Relaxed structures from a DFT study of the aqueous cleavage of the Si-O bond of Si(OSiH3)F2-OSiH3 (a cluster model of SiO2) by water (helped by F⁻); 3 further explicit waters

They can include metastable forms and fragments. Learned potentials proposed many of the starting structures.

The reactants' complex (3 F, 14 H, 6 O and 3 Si atoms, charge -1, singlet), relaxed in B3LYP-D4 in a continuum of water:
26
pbc="F F F"
F 1.889 -3.595 0.23
Si 1.05 -2.221 0.144
F 0.319 -2.233 1.564
O 0.055 -2.449 -1.09
Si -0.926 -1.712 -2.208
O 2.17 -1.085 0.012
Si 2.499 0.485 -0.413
O -2.61 -0.888 1.296
F -0.376 -0.028 0.143
O -0.399 3.577 1.243
O 0.015 1.077 2.509
O -1.013 2.155 -1.114
H -2.243 -1.386 -1.628
H -1.108 -2.713 -3.286
H -0.271 -0.512 -2.768
H 2.148 1.41 0.682
H 1.802 0.846 -1.664
H 3.963 0.533 -0.638
H -1.783 -0.592 0.842
H -2.334 -1.654 1.819
H -0.617 3.193 0.364
H -0.238 2.779 1.793
H -0.111 0.621 1.636
H -0.76 0.821 3.031
H -0.357 2.278 -1.816
H -0.763 1.292 -0.681

The products' complex (3 F, 14 H, 6 O and 3 Si atoms, charge -1, singlet), relaxed in B3LYP-D4 in a continuum of water:
26
pbc="F F F"
F 1.702 1.556 -2.019
Si 0.266 0.927 -1.687
F -0.455 0.903 -3.118
O 0.433 -0.575 -1.176
Si 1.202 -1.989 -0.807
O -2.756 -1.259 0.627
Si -2.872 -1.688 -0.957
O 1.388 3.491 0.825
F -1.584 0.92 1.28
O 2.617 1.019 1.257
O -0.518 1.889 -0.686
O 0.485 -0.127 2.511
H 0.988 -2.948 -1.913
H 0.622 -2.514 0.448
H 2.648 -1.726 -0.637
H -2.752 -0.502 -1.843
H -1.823 -2.671 -1.334
H -4.195 -2.328 -1.164
H 0.654 3.151 0.28
H 1.902 2.676 1.026
H 1.878 0.551 1.723
H 3.363 0.99 1.874
H -2.293 -0.405 0.877
H -0.991 1.493 0.154
H -0.317 0.252 2.065
H 0.409 -1.086 2.394

An intermediate (3 F, 14 H, 6 O and 3 Si atoms, charge -1, singlet), relaxed in B3LYP-D4 in a continuum of water:
26
pbc="F F F"
F 0.582 0.622 -1.043
Si -0.565 -0.463 -0.389
F -1.697 -1.585 0.314
O -1.198 -0.732 -1.899
Si -2.443 -1.641 -2.481
O -1.193 0.777 0.548
Si -2.57 0.874 1.463
O 0.956 2.307 1.564
F 4.499 0.36 0.269
O 3.072 0.151 -2.147
O 2.54 0.092 1.612
O 0.713 -1.374 0.214
H -3.738 -1.237 -1.881
H -2.499 -1.403 -3.944
H -2.222 -3.088 -2.241
H -2.667 2.284 1.911
H -3.769 0.534 0.661
H -2.499 -0.002 2.656
H 0.172 1.867 1.168
H 0.657 2.613 2.434
H 3.654 0.22 -1.366
H 2.175 0.285 -1.781
H 3.647 0.254 0.864
H 2.042 0.95 1.668
H 1.922 -0.508 1.118
H 0.431 -2.158 0.708

An intermediate (3 F, 14 H, 6 O and 3 Si atoms, charge -1, singlet), relaxed in B3LYP-D4 in a continuum of water:
26
pbc="F F F"
F -1.73 0.646 -0.053
Si -0.112 1.107 -0.348
F 1.552 1.442 -0.576
O -0.358 1.114 -1.992
Si -1.675 0.854 -2.945
O -0.332 2.512 0.509
Si 0.648 3.762 0.944
O 0.354 -0.326 0.449
F -0.894 -2.11 1.306
O -2.469 -2.872 -0.775
O 2.748 -1.299 0.852
O 1.391 -3.477 1.822
H -2.195 -0.528 -2.788
H -2.763 1.819 -2.653
H -1.234 1.037 -4.349
H 1.753 3.305 1.823
H 1.218 4.448 -0.241
H -0.192 4.726 1.696
H -0.32 -1.184 0.877
H 1.325 -0.57 0.558
H -2.416 -2.13 -1.397
H -1.905 -2.597 -0.018
H 2.391 -2.123 1.272
H 3.244 -0.847 1.552
H 1.467 -3.64 2.774
H 0.502 -3.068 1.702
